Relaxed crystal structures

Cs2TiI6 (Fm-3m), relaxed in r2SCAN:
{"group": "Fm-3m", "cell": {"a": 11.648}, "sites": [["Ti", "4a", 0, 0, 0], ["Cs", "8c", 0.25, 0.25, 0.25], ["I", "24e", 0.2377, 0, 0]]}

Cs2SiI6 (Fm-3m), relaxed in r2SCAN:
{"group": "Fm-3m", "cell": {"a": 11.591}, "sites": [["Si", "4a", 0, 0, 0], ["Cs", "8c", 0.25, 0.25, 0.25], ["I", "24e", 0.2325, 0, 0]]}

In2HfBr6 (Fm-3m), relaxed in r2SCAN:
{"group": "Fm-3m", "cell": {"a": 10.551}, "sites": [["Hf", "4a", 0, 0, 0], ["In", "8c", 0.25, 0.25, 0.25], ["Br", "24e", 0.2468, 0, 0]]}
